Relaxed structures from a DFT study of gaseous InCl(NEtMe); name: chloro(ethylmethylamido)indium

They can include metastable forms and fragments. An ion may have rearranged or come apart. Learned potentials proposed many of the starting structures.

The neutral form of InCl(NEtMe) (3 C, 1 Cl, 8 H, 1 In and 1 N atoms, doublet), relaxed in ωB97X-D3(BJ):
14
pbc="F F F"
In 0.075 1.21 -2.59
Cl -1.45 2.371 -1.044
C 1.641 0.695 0.613
C 0.407 -0.184 0.758
N -0.169 -0.526 -0.518
C -1.405 -1.253 -0.424
H 2.109 0.878 1.592
H 2.387 0.218 -0.041
H 1.366 1.674 0.188
H -0.364 0.321 1.372
H 0.65 -1.126 1.293
H -1.644 -1.731 -1.386
H -1.391 -2.015 0.377
H -2.213 -0.532 -0.191

The cation of InCl(NEtMe) (3 C, 1 Cl, 8 H, 1 In and 1 N atoms, charge +1, singlet), relaxed in ωB97X-D3(BJ):
14
pbc="F F F"
In 0.38 0.933 -2.618
Cl -1.329 1.582 -0.237
C 1.618 0.772 0.588
C 0.433 -0.172 0.677
N -0.54 0.033 -0.424
C -1.576 -1.015 -0.47
H 2.311 0.577 1.42
H 2.194 0.618 -0.342
H 1.313 1.827 0.656
H -0.087 -0.082 1.646
H 0.763 -1.218 0.572
H -1.068 -1.974 -0.652
H -2.137 -1.069 0.476
H -2.274 -0.81 -1.293

The anion of InCl(NEtMe) (3 C, 1 Cl, 8 H, 1 In and 1 N atoms, charge -1, singlet), relaxed in ωB97X-D3(BJ):
14
pbc="F F F"
In 0.277 -1.118 2.508
Cl -0.885 -3.374 2.11
C 1.224 1.16 -0.821
C 0.172 1.038 0.295
N -0.249 -0.303 0.599
C -1.054 -0.903 -0.431
H 0.846 0.764 -1.778
H 2.126 0.585 -0.553
H 1.516 2.214 -0.987
H -0.699 1.683 0.015
H 0.599 1.492 1.212
H -1.423 -1.883 -0.091
H -0.51 -1.077 -1.388
H -1.942 -0.277 -0.69

The neutral form of In(NEtMe) (3 C, 8 H, 1 In and 1 N atoms, singlet), relaxed in ωB97X-D3(BJ):
13
pbc="F F F"
In -1.901 -1.208 -1.17
C -1.004 0.363 1.508
C 0.208 0.346 0.584
N -0.08 -0.336 -0.656
C 1.049 -0.371 -1.558
H -1.855 0.883 1.033
H -1.322 -0.664 1.761
H -0.788 0.883 2.454
H 0.533 1.392 0.394
H 1.059 -0.137 1.113
H 1.924 -0.897 -1.124
H 1.394 0.644 -1.847
H 0.785 -0.9 -2.492

The cation of In(NEtMe) (3 C, 8 H, 1 In and 1 N atoms, charge +1, doublet), relaxed in ωB97X-D3(BJ):
13
pbc="F F F"
In 2.395 1.224 -0.565
C -0.815 1.23 -1.079
C -0.714 0.031 -0.148
N 0.646 -0.215 0.264
C 0.844 -1.321 1.16
H -1.857 1.404 -1.383
H -0.47 2.155 -0.584
H -0.236 1.071 -2.005
H -1.104 -0.888 -0.629
H -1.334 0.17 0.76
H 0.279 -1.157 2.097
H 1.909 -1.45 1.4
H 0.455 -2.254 0.713

The anion of In(NEtMe) (3 C, 8 H, 1 In and 1 N atoms, charge -1, doublet), relaxed in ωB97X-D3(BJ):
13
pbc="F F F"
In 1.184 -2.487 -1.268
C -0.33 0.203 1.568
C 0.771 0.114 0.497
N 0.393 -0.571 -0.712
C -0.535 0.174 -1.523
H -1.213 0.75 1.199
H -0.656 -0.811 1.856
H 0.032 0.723 2.474
H 1.121 1.153 0.277
H 1.636 -0.413 0.94
H -0.154 1.193 -1.78
H -1.534 0.328 -1.054
H -0.714 -0.357 -2.474
